Relaxed crystal structures

Ca5CdO6 (C2/m), relaxed in r2SCAN:
{"group": "C2/m", "cell": {"a": 5.851, "b": 10.131, "c": 5.848, "beta": 109.48}, "sites": [["Ca", "2a", 0, 0, 0], ["Ca", "4g", 0, 0.3351, 0], ["Ca", "4h", 0, 0.167, 0.5], ["Cd", "2d", 0, 0.5, 0.5], ["O", "4i", 0.2477, 0, 0.7521], ["O", "8j", 0.252, 0.332, 0.752]]}

CsTlCaO3 (Cmcm), relaxed in r2SCAN:
{"group": "Cmcm", "cell": {"a": 6.127, "b": 11.805, "c": 6.164}, "sites": [["Cs", "4c", 0, 0.2485, 0.25], ["Tl", "4c", 0, 0.9338, 0.25], ["Ca", "4c", 0, 0.5695, 0.25], ["O", "4c", 0, 0.7547, 0.25], ["O", "8e", 0.2452, 0, 0]]}

CsTlCaO3 (C2/c), relaxed in r2SCAN:
{"group": "C2/c", "cell": {"a": 6.129, "b": 11.808, "c": 6.169, "beta": 94.29}, "sites": [["Cs", "4e", 0, 0.249, 0.25], ["Tl", "4e", 0, 0.9336, 0.25], ["Ca", "4e", 0, 0.5695, 0.25], ["O", "4e", 0, 0.7547, 0.25], ["O", "8f", 0.2454, 0.9891, -0.0062]]}

CsTlCaO3 (Cmcm), relaxed in r2SCAN:
{"group": "Cmcm", "cell": {"a": 3.745, "b": 14.533, "c": 9.406}, "sites": [["Cs", "4c", 0, 0.6838, 0.25], ["Tl", "4c", 0, 0.4178, 0.25], ["Ca", "4a", 0, 0, 0], ["O", "4c", 0, 0.0154, 0.25], ["O", "8f", 0, 0.3966, 0.0364]]}

CsCaInO3 (Cmcm), relaxed in r2SCAN:
{"group": "Cmcm", "cell": {"a": 3.69, "b": 13.877, "c": 9.524}, "sites": [["Cs", "4c", 0, 0.7085, 0.25], ["In", "4c", 0, 0.4408, 0.25], ["Ca", "4a", 0, 0, 0], ["O", "4c", 0, 0.0237, 0.25], ["O", "8f", 0, 0.3947, 0.0509]]}
